Relaxed structures from a DFT study of Pb on Ru's site at the I1 stacking fault on (0001) in Ru (P63/mmc)

They can include metastable forms and reference structures, such as a clean host or a free molecule. Learned potentials proposed many of the starting structures, and made any amorphous part.

A guest at one site (PbRu131), relaxed in r2SCAN:
132
Lattice="8.1128 -4.6839 0 0 9.3679 0 -1.3521 0.7807 23.4827" pbc="T T T"
Ru 6.769 -3.908 2.099
Ru 2.709 -1.564 2.097
Ru 5.416 -1.566 2.098
Ru 1.358 0.777 2.116
Ru 4.061 0.777 2.097
Ru 6.768 0.777 2.102
Ru 0.008 3.118 2.099
Ru 2.711 3.119 2.096
Ru 5.413 3.119 2.1
Ru 1.358 5.462 2.1
Ru 4.063 5.46 2.102
Ru 0.007 7.803 2.096
Ru 4.063 -2.346 4.232
Ru 6.764 -2.344 4.238
Ru 2.712 -0.005 4.232
Ru 5.415 -0.004 4.232
Ru 1.359 2.341 4.233
Ru 4.063 2.34 4.241
Ru 6.765 2.337 4.232
Ru 0.006 4.683 4.231
Ru 2.711 4.683 4.232
Ru 5.412 4.679 4.231
Ru 1.358 7.021 4.241
Ru 0.004 9.363 4.233
Ru 5.419 -1.567 6.37
Ru 1.358 0.777 6.359
Ru 4.072 0.78 6.353
Ru 6.766 0.777 6.368
Ru -0.002 3.126 6.351
Ru 2.716 3.127 6.351
Ru 5.408 3.116 6.371
Ru 1.357 5.468 6.371
Ru 4.062 5.462 6.368
Ru 6.757 5.465 6.351
Ru 0.003 7.794 6.351
Ru 2.713 7.794 6.353
Ru 2.738 -0.02 8.409
Ru 1.357 2.378 8.408
Ru -0.029 9.346 8.408
Ru 4.061 -2.343 8.473
Ru 6.772 -2.348 8.485
Ru 5.411 -0.003 8.473
Ru 4.054 2.337 8.485
Ru 6.765 2.34 8.472
Ru 0.006 4.68 8.471
Ru 2.708 4.681 8.472
Ru 5.415 4.681 8.471
Ru 1.355 7.031 8.485
Ru 5.409 -1.561 10.656
Pb 1.352 0.781 10.656
Ru 4.175 0.782 10.659
Ru 6.759 0.778 10.656
Ru 5.409 3.123 10.656
Ru -0.058 3.226 10.654
Ru 2.765 3.228 10.656
Ru 1.352 5.465 10.656
Ru 4.058 5.467 10.656
Ru 6.642 5.463 10.654
Ru -0.061 7.701 10.656
Ru 2.762 7.703 10.659
Ru 5.406 -3.119 12.84
Ru 4.045 -0.774 12.828
Ru 6.756 -0.78 12.84
Ru 5.402 1.564 12.842
Ru 1.349 3.898 12.828
Ru 4.052 3.906 12.841
Ru 6.764 3.908 12.828
Ru -0.004 6.248 12.841
Ru 2.698 6.25 12.842
Ru -0.034 1.581 12.904
Ru 2.734 1.584 12.905
Ru 1.348 8.551 12.905
Ru 5.399 -1.556 14.943
Ru 6.755 0.784 14.945
Ru 5.409 3.129 14.942
Ru 1.347 5.461 14.942
Ru 4.051 5.468 14.945
Ru 1.346 0.784 14.954
Ru 4.06 0.78 14.962
Ru -0.008 3.135 14.96
Ru 2.702 3.135 14.962
Ru 6.745 5.465 14.96
Ru -0.012 7.803 14.962
Ru 2.706 7.803 14.962
Ru 5.402 -3.119 17.081
Ru 4.053 -0.779 17.075
Ru 6.754 -0.777 17.081
Ru -0.008 1.566 17.08
Ru 2.7 1.566 17.079
Ru 5.405 1.566 17.082
Ru 1.347 3.908 17.072
Ru 4.052 3.909 17.081
Ru 6.754 3.906 17.072
Ru -0.007 6.246 17.081
Ru 2.699 6.246 17.082
Ru 1.346 8.588 17.079
Ru 6.756 -3.9 19.215
Ru 2.696 -1.557 19.214
Ru 5.401 -1.557 19.215
Ru 1.346 0.784 19.197
Ru 4.048 0.785 19.214
Ru 6.754 0.785 19.211
Ru -0.005 3.125 19.215
Ru 2.697 3.127 19.217
Ru 5.404 3.127 19.213
Ru 1.346 5.467 19.213
Ru 4.049 5.468 19.211
Ru -0.007 7.811 19.217
Ru 5.407 -3.122 21.335
Ru 1.35 -0.779 21.34
Ru 4.054 -0.779 21.336
Ru 6.759 -0.78 21.335
Ru -0.001 1.562 21.341
Ru 2.701 1.562 21.34
Ru 5.406 1.562 21.338
Ru 1.35 3.904 21.334
Ru 4.054 3.904 21.336
Ru 6.759 3.905 21.334
Ru -0.002 6.247 21.336
Ru 2.702 6.247 21.338
Ru 2.706 -1.562 23.461
Ru 5.411 -1.563 23.46
Ru -1.349 0.78 23.456
Ru 1.353 0.78 23.454
Ru 4.058 0.78 23.461
Ru 0.002 3.121 23.456
Ru 2.706 3.121 23.461
Ru 5.411 3.122 23.46
Ru -1.35 5.463 23.458
Ru 1.354 5.463 23.46
Ru 4.059 5.464 23.458
Ru 0.002 7.806 23.461

A guest at one site (PbRu131), relaxed in r2SCAN:
132
Lattice="8.1128 -4.6839 0 0 9.3679 0 -1.3521 0.7807 23.4827" pbc="T T T"
Ru 6.77 -3.909 2.103
Ru 2.712 -1.566 2.091
Ru 5.416 -1.565 2.092
Ru 1.359 0.774 2.098
Ru 4.063 0.777 2.104
Ru 6.767 0.777 2.092
Ru 0.005 3.12 2.098
Ru 2.713 3.12 2.098
Ru 5.416 3.118 2.091
Ru 1.362 5.459 2.103
Ru 4.064 5.461 2.091
Ru 0.007 7.802 2.091
Ru 6.755 -2.35 4.217
Ru 4.062 -2.346 4.229
Ru 2.72 -0.012 4.219
Ru 5.411 -0.001 4.238
Ru 1.359 2.338 4.242
Ru 4.075 2.335 4.219
Ru 6.766 2.339 4.229
Ru 0.004 4.693 4.217
Ru 2.712 4.693 4.218
Ru 5.417 4.682 4.238
Ru 1.358 7.019 4.238
Ru -0.004 9.357 4.218
Ru 1.355 0.74 6.297
Ru -0.025 3.137 6.293
Ru 2.741 3.141 6.297
Ru 6.77 -3.905 6.366
Ru 5.408 -1.564 6.36
Ru 4.057 0.78 6.365
Ru 6.762 0.783 6.36
Ru 5.421 3.12 6.36
Ru 1.358 5.457 6.366
Ru 4.066 5.467 6.359
Ru 0.002 7.797 6.359
Ru 2.713 7.797 6.36
Ru 6.694 -2.353 8.486
Ru 4.061 -2.344 8.485
Ru 2.751 -0.06 8.489
Ru 5.413 -0.003 8.477
Ru 4.132 2.331 8.489
Ru 6.764 2.339 8.485
Ru -0.024 4.748 8.486
Ru 5.412 4.681 8.479
Ru 2.737 4.75 8.485
Ru 1.357 7.025 8.479
Ru -0.041 9.307 8.485
Pb 1.357 2.339 8.559
Ru 6.77 -3.901 10.655
Ru 5.417 -1.544 10.673
Ru 4.05 0.784 10.657
Ru 6.749 0.765 10.673
Ru 5.398 3.136 10.675
Ru 1.355 5.455 10.655
Ru 4.062 5.451 10.673
Ru 0.014 7.808 10.673
Ru 2.687 7.809 10.675
Ru 1.346 0.675 10.765
Ru -0.083 3.171 10.767
Ru 2.793 3.18 10.765
Ru 4.053 -0.777 12.842
Ru 6.745 -0.772 12.839
Ru -0.011 1.558 12.841
Ru 2.706 1.56 12.839
Ru 5.403 1.563 12.842
Ru 1.35 3.915 12.841
Ru 4.065 3.913 12.842
Ru 6.757 3.907 12.843
Ru -0.003 6.248 12.842
Ru 2.699 6.246 12.843
Ru 5.405 6.246 12.842
Ru 1.348 8.575 12.842
Ru 6.757 -3.898 14.939
Ru 2.7 -1.559 14.948
Ru 5.402 -1.561 14.945
Ru 4.048 0.786 14.94
Ru 6.757 0.786 14.945
Ru 5.404 3.125 14.948
Ru 1.346 5.465 14.939
Ru 4.051 5.471 14.947
Ru -0.008 7.808 14.947
Ru 1.348 0.787 14.952
Ru -0.006 3.126 14.954
Ru 2.696 3.123 14.952
Ru 5.403 -3.12 17.08
Ru 1.346 -0.778 17.07
Ru 4.053 -0.776 17.076
Ru 6.756 -0.778 17.071
Ru -0.008 1.564 17.075
Ru 2.7 1.564 17.078
Ru 5.403 1.562 17.076
Ru 1.346 3.908 17.075
Ru 4.051 3.908 17.07
Ru 6.754 3.909 17.076
Ru -0.005 6.249 17.08
Ru 2.696 6.249 17.076
Ru 2.697 -1.557 19.208
Ru 5.402 -1.558 19.207
Ru 1.345 0.785 19.207
Ru 4.049 0.785 19.204
Ru 6.754 0.784 19.207
Ru -0.007 3.127 19.214
Ru 2.697 3.127 19.207
Ru 5.401 3.126 19.208
Ru 1.346 5.47 19.205
Ru 4.049 5.468 19.208
Ru 6.753 5.468 19.205
Ru -0.007 7.811 19.208
Ru 5.408 -3.122 21.333
Ru 1.35 -0.778 21.328
Ru 4.055 -0.779 21.332
Ru 6.76 -0.78 21.324
Ru -0.003 1.562 21.326
Ru 2.703 1.562 21.332
Ru 5.407 1.562 21.332
Ru 1.35 3.905 21.326
Ru 4.053 3.904 21.328
Ru 6.758 3.906 21.331
Ru -0.001 6.245 21.333
Ru 2.701 6.246 21.331
Ru 5.413 -1.563 23.449
Ru -1.35 0.782 23.448
Ru -1.348 5.461 23.449
Ru 1.352 5.462 23.448
Ru 2.706 -1.563 23.454
Ru 1.353 0.781 23.452
Ru 4.056 0.781 23.451
Ru 0.003 3.121 23.469
Ru 2.704 3.121 23.452
Ru 5.411 3.121 23.454
Ru 4.06 5.464 23.452
Ru 0.003 7.804 23.452

A guest at one site (PbRu131), relaxed in r2SCAN:
132
Lattice="8.1128 -4.6839 0 0 9.3679 0 -1.3521 0.7807 23.4827" pbc="T T T"
Ru 5.418 -1.567 2.096
Ru 1.359 0.777 2.102
Ru 4.079 0.781 2.082
Ru 6.769 0.775 2.088
Ru -0.004 3.13 2.082
Ru 2.723 3.129 2.079
Ru 5.413 3.116 2.096
Ru 1.36 5.464 2.096
Ru 4.065 5.46 2.088
Ru 6.753 5.465 2.082
Ru 0.004 7.787 2.079
Ru 2.715 7.787 2.082
Ru 2.752 -0.028 4.15
Ru 1.36 2.386 4.148
Ru -0.034 9.339 4.148
Ru 4.068 -2.349 4.23
Ru 6.766 -2.345 4.237
Ru 5.42 -0.006 4.23
Ru 4.062 2.34 4.236
Ru 6.762 2.334 4.229
Ru 0.006 4.686 4.229
Ru 2.712 4.687 4.229
Ru 5.41 4.677 4.229
Ru 1.357 7.022 4.236
Ru 5.412 -1.563 6.382
Pb 1.358 0.777 6.365
Ru 4.134 0.784 6.381
Ru 6.767 0.777 6.382
Ru 5.418 3.12 6.38
Ru -0.035 3.176 6.379
Ru 2.752 3.177 6.379
Ru 1.359 5.458 6.38
Ru 4.063 5.461 6.382
Ru 6.697 5.468 6.379
Ru -0.023 7.738 6.379
Ru 2.74 7.738 6.381
Ru 4.068 -2.346 8.504
Ru 6.763 -2.344 8.496
Ru 5.418 -0.008 8.504
Ru 4.062 2.341 8.494
Ru 6.759 2.336 8.504
Ru 0.005 4.689 8.504
Ru 2.708 4.689 8.504
Ru 5.407 4.677 8.504
Ru 1.356 7.021 8.494
Ru 2.745 -0.023 8.581
Ru 1.359 2.384 8.579
Ru -0.033 9.341 8.579
Ru 1.351 0.782 10.645
Ru 2.717 -1.565 10.684
Ru 5.407 -1.56 10.668
Ru 4.066 0.771 10.684
Ru 6.761 0.782 10.677
Ru 0.003 3.141 10.684
Ru 2.702 3.138 10.685
Ru 5.41 3.125 10.665
Ru 1.351 5.462 10.665
Ru 4.056 5.464 10.677
Ru 6.747 5.453 10.684
Ru -0.015 7.801 10.685
Ru 5.402 -3.119 12.842
Ru 4.052 -0.778 12.841
Ru 6.754 -0.777 12.842
Ru -0.008 1.566 12.843
Ru 2.701 1.565 12.844
Ru 5.405 1.567 12.843
Ru 1.349 3.906 12.841
Ru 4.055 3.906 12.843
Ru 6.757 3.905 12.841
Ru -0.003 6.245 12.843
Ru 2.697 6.246 12.843
Ru 1.348 8.588 12.844
Ru 6.756 -3.898 14.945
Ru 2.697 -1.557 14.945
Ru 5.405 -1.559 14.943
Ru 1.344 0.785 14.935
Ru 4.05 0.785 14.945
Ru 6.754 0.785 14.945
Ru -0.007 3.124 14.945
Ru 2.699 3.126 14.946
Ru 5.402 3.126 14.943
Ru 1.346 5.469 14.943
Ru 4.05 5.468 14.945
Ru -0.005 7.81 14.946
Ru 5.402 -3.119 17.069
Ru 1.345 -0.775 17.071
Ru 4.05 -0.777 17.067
Ru 6.754 -0.777 17.069
Ru -0.003 1.563 17.077
Ru 2.696 1.565 17.071
Ru 5.403 1.564 17.069
Ru 1.345 3.907 17.067
Ru 4.049 3.907 17.069
Ru 6.754 3.907 17.067
Ru -0.007 6.25 17.069
Ru 2.699 6.249 17.069
Ru 6.755 -3.899 19.2
Ru 2.696 -1.557 19.202
Ru 5.401 -1.557 19.201
Ru 1.345 0.785 19.198
Ru 4.048 0.785 19.202
Ru 6.754 0.785 19.203
Ru -0.007 3.125 19.2
Ru 2.698 3.126 19.204
Ru 5.401 3.127 19.201
Ru 1.345 5.469 19.201
Ru 4.049 5.468 19.203
Ru -0.006 7.811 19.204
Ru 5.407 -3.122 21.321
Ru 1.349 -0.777 21.322
Ru 4.056 -0.78 21.323
Ru 6.76 -0.78 21.321
Ru -0.002 1.562 21.338
Ru 2.7 1.562 21.322
Ru 5.406 1.563 21.326
Ru 1.35 3.904 21.321
Ru 4.053 3.905 21.324
Ru 6.759 3.905 21.321
Ru -0.003 6.248 21.324
Ru 2.702 6.246 21.326
Ru 2.708 -1.563 23.446
Ru 1.356 0.779 23.45
Ru 4.06 0.779 23.446
Ru 0.002 3.123 23.45
Ru 5.41 3.12 23.446
Ru -1.35 5.464 23.446
Ru 1.355 5.465 23.446
Ru 4.058 5.463 23.446
Ru 6.762 5.463 23.45
Ru 5.412 -1.563 23.451
Ru 2.706 3.12 23.453
Ru 0.003 7.807 23.453

A guest at one site (PbRu131), relaxed in r2SCAN:
132
Lattice="8.1128 -4.6839 0 0 9.3679 0 -1.3521 0.7807 23.4827" pbc="T T T"
Ru 5.414 -1.565 2.107
Pb 1.361 0.776 2.116
Ru 4.14 0.783 2.109
Ru 6.768 0.776 2.108
Ru 5.42 3.119 2.107
Ru -0.036 3.178 2.107
Ru 2.758 3.18 2.108
Ru 1.361 5.456 2.107
Ru 4.064 5.46 2.108
Ru 6.695 5.468 2.107
Ru -0.023 7.731 2.108
Ru 2.744 7.733 2.109
Ru 4.067 -2.348 4.267
Ru 6.768 -2.346 4.256
Ru 2.752 -0.027 4.343
Ru 5.419 -0.007 4.267
Ru 4.061 2.339 4.257
Ru 6.763 2.336 4.266
Ru 1.361 2.385 4.34
Ru 0.008 4.684 4.266
Ru 2.711 4.685 4.266
Ru 5.413 4.677 4.266
Ru 1.358 7.023 4.257
Ru -0.033 9.338 4.34
Ru 5.418 -1.567 6.391
Ru 1.357 0.778 6.392
Ru 4.076 0.784 6.409
Ru 6.767 0.777 6.399
Ru -0.005 3.127 6.406
Ru 2.721 3.126 6.41
Ru 5.411 3.117 6.39
Ru 1.358 5.465 6.39
Ru 4.063 5.461 6.399
Ru 6.754 5.467 6.406
Ru 0.005 7.79 6.41
Ru 2.711 7.788 6.409
Ru 4.062 -2.344 8.502
Ru 6.765 -2.345 8.497
Ru 2.71 -0.003 8.5
Ru 5.413 -0.004 8.502
Ru 1.356 2.343 8.501
Ru 4.061 2.341 8.496
Ru 6.764 2.338 8.502
Ru 0.005 4.683 8.502
Ru 2.709 4.683 8.502
Ru 5.412 4.681 8.502
Ru 1.356 7.022 8.496
Ru 0.001 9.364 8.501
Ru 1.354 0.78 10.646
Ru 2.702 -1.556 10.67
Ru 5.413 -1.564 10.67
Ru 4.051 0.78 10.67
Ru 6.761 0.781 10.663
Ru 0.001 3.126 10.67
Ru 2.703 3.121 10.674
Ru 5.407 3.125 10.666
Ru 1.349 5.464 10.666
Ru 4.056 5.464 10.663
Ru 6.759 5.462 10.67
Ru 0.001 7.809 10.674
Ru 5.404 -3.121 12.829
Ru 1.346 -0.778 12.83
Ru 4.052 -0.778 12.827
Ru 6.757 -0.778 12.829
Ru -0.002 1.563 12.834
Ru 2.699 1.566 12.83
Ru 5.403 1.563 12.829
Ru 1.349 3.907 12.828
Ru 4.05 3.906 12.829
Ru 6.756 3.904 12.828
Ru -0.006 6.249 12.829
Ru 2.7 6.249 12.829
Ru 6.756 -3.899 14.926
Ru 2.697 -1.557 14.93
Ru 5.402 -1.557 14.93
Ru 1.344 0.785 14.925
Ru 4.049 0.785 14.93
Ru 6.754 0.785 14.93
Ru -0.006 3.124 14.926
Ru 2.697 3.125 14.932
Ru 5.402 3.125 14.929
Ru 1.346 5.469 14.929
Ru 4.05 5.468 14.93
Ru -0.006 7.811 14.932
Ru 5.403 -3.12 17.053
Ru 1.344 -0.774 17.054
Ru 4.051 -0.778 17.054
Ru 6.756 -0.778 17.053
Ru -0.006 1.565 17.074
Ru 2.695 1.565 17.054
Ru 5.402 1.565 17.058
Ru 1.345 3.906 17.051
Ru 4.048 3.907 17.056
Ru 6.755 3.908 17.051
Ru 2.698 6.249 17.058
Ru -0.008 6.251 17.056
Ru 2.697 -1.558 19.188
Ru 5.401 -1.557 19.196
Ru 1.346 0.784 19.192
Ru 4.05 0.785 19.188
Ru 6.753 0.786 19.188
Ru -0.007 3.129 19.192
Ru 2.696 3.127 19.197
Ru 5.4 3.126 19.188
Ru 1.345 5.47 19.188
Ru 4.047 5.469 19.188
Ru 6.752 5.468 19.192
Ru -0.008 7.812 19.197
Ru 4.056 -0.781 21.323
Ru 6.749 -0.77 21.305
Ru -0.002 1.563 21.322
Ru 2.715 1.568 21.305
Ru 5.406 1.562 21.316
Ru 1.361 3.913 21.304
Ru 4.051 3.903 21.322
Ru 6.756 3.89 21.304
Ru 2.702 6.247 21.316
Ru -0.002 6.25 21.322
Ru 5.393 6.25 21.305
Ru 1.352 8.575 21.305
Ru 2.711 -1.565 23.443
Ru 1.392 0.757 23.369
Ru 4.063 0.777 23.443
Ru 5.406 3.118 23.442
Ru 0.004 3.165 23.37
Ru 6.726 5.44 23.37
Ru -1.349 5.469 23.442
Ru 1.355 5.469 23.442
Ru 4.054 5.46 23.442
Ru 5.412 -1.563 23.451
Ru 2.706 3.121 23.452
Ru 0.002 7.806 23.452

A guest at one site (PbRu131), relaxed in r2SCAN:
132
Lattice="8.1128 -4.6839 0 0 9.3679 0 -1.3521 0.7807 23.4827" pbc="T T T"
Ru 2.712 -1.566 2.118
Ru 5.412 -1.565 2.125
Ru 4.068 0.779 2.127
Ru 6.769 0.771 2.127
Ru 0.008 3.118 2.117
Ru 2.717 3.12 2.127
Ru 5.416 3.118 2.117
Ru 1.359 5.455 2.127
Ru 4.061 5.464 2.125
Ru 6.728 -3.884 2.203
Ru 1.4 0.801 2.204
Ru 0.006 7.755 2.204
Ru 4.06 -2.344 4.26
Ru 6.765 -2.332 4.275
Ru 0.007 -0.004 4.255
Ru 2.725 -0.008 4.276
Ru 5.414 -0.004 4.265
Ru 4.067 2.34 4.258
Ru 6.756 2.329 4.277
Ru 1.362 2.352 4.277
Ru 0.007 4.676 4.258
Ru 2.71 4.681 4.265
Ru 5.402 4.675 4.275
Ru 1.37 7.012 4.276
Ru 6.766 -3.906 6.393
Ru 2.712 -1.566 6.39
Ru 5.415 -1.564 6.395
Ru 1.36 0.778 6.392
Ru 4.065 0.777 6.396
Ru 6.766 0.775 6.396
Ru 0.007 3.118 6.388
Ru 2.712 3.121 6.396
Ru 5.416 3.119 6.388
Ru 1.36 5.459 6.396
Ru 4.062 5.461 6.395
Ru 0.006 7.801 6.392
Ru 4.06 -2.344 8.498
Ru 6.767 -2.347 8.498
Ru 0.005 -0.003 8.482
Ru 2.708 -0.001 8.497
Ru 5.414 -0.003 8.496
Ru 1.356 2.34 8.498
Ru 4.063 2.34 8.497
Ru 6.765 2.34 8.498
Ru 0.005 4.679 8.497
Ru 2.71 4.681 8.496
Ru 5.415 4.681 8.498
Ru 1.355 7.023 8.497
Ru 6.76 -3.903 10.672
Ru 2.709 -1.564 10.658
Ru 5.406 -1.566 10.658
Ru 1.353 0.787 10.661
Ru 4.054 0.781 10.659
Ru 6.762 0.787 10.658
Ru 0.005 3.119 10.659
Ru 2.699 3.118 10.658
Ru 5.414 3.119 10.659
Ru 1.35 5.467 10.659
Ru 4.06 5.469 10.658
Ru -0.005 7.803 10.661
Ru 5.407 -3.122 12.82
Ru 1.347 -0.778 12.822
Ru 4.052 -0.778 12.824
Ru 6.757 -0.777 12.824
Ru -0.004 1.564 12.82
Ru 2.699 1.563 12.822
Ru 5.404 1.563 12.824
Ru 1.348 3.906 12.824
Ru 4.051 3.905 12.824
Ru 6.756 3.905 12.82
Ru -0.004 6.249 12.822
Ru 2.7 6.247 12.824
Ru 6.755 -3.9 14.938
Ru 2.696 -1.557 14.922
Ru 5.404 -1.559 14.919
Ru 1.344 0.783 14.921
Ru 4.051 0.784 14.925
Ru 6.755 0.783 14.923
Ru -0.007 3.125 14.92
Ru 2.7 3.126 14.923
Ru 5.403 3.127 14.92
Ru 1.346 5.468 14.925
Ru 4.052 5.467 14.919
Ru -0.006 7.812 14.921
Ru 4.05 -0.776 17.049
Ru 2.698 1.565 17.05
Ru 5.401 1.564 17.049
Ru 1.347 3.909 17.049
Ru -0.007 6.249 17.05
Ru 2.697 6.249 17.049
Ru 5.4 -3.118 17.054
Ru 1.345 -0.777 17.057
Ru 6.755 -0.778 17.058
Ru -0.004 1.566 17.053
Ru 4.051 3.908 17.058
Ru 6.754 3.904 17.053
Ru 6.753 -3.899 19.196
Ru 2.693 -1.555 19.194
Ru 5.399 -1.542 19.177
Ru 1.359 0.78 19.177
Ru 4.048 0.785 19.186
Ru 6.753 0.781 19.194
Ru -0.005 3.142 19.176
Ru 2.7 3.129 19.194
Ru 5.39 3.117 19.176
Ru 1.344 5.47 19.186
Ru 4.035 5.464 19.177
Ru 0.004 7.801 19.177
Ru 5.369 -3.1 21.24
Ru 0.034 1.588 21.239
Ru 6.755 3.86 21.239
Ru 1.348 -0.778 21.325
Ru 4.048 -0.775 21.315
Ru 6.759 -0.78 21.324
Ru 2.705 1.565 21.315
Ru 5.404 1.557 21.314
Ru 1.354 3.909 21.314
Ru 4.055 3.904 21.324
Ru -0.003 6.242 21.315
Ru 2.695 6.25 21.315
Ru 2.708 -1.563 23.462
Ru 5.38 -1.495 23.459
Pb -1.35 0.779 23.467
Ru 1.426 0.774 23.463
Ru 4.058 0.78 23.463
Ru 2.703 3.12 23.461
Ru 5.367 3.062 23.462
Ru 0.032 3.189 23.462
Ru -1.351 5.467 23.461
Ru 1.354 5.464 23.463
Ru 3.985 5.457 23.459
Ru 0.043 7.746 23.463
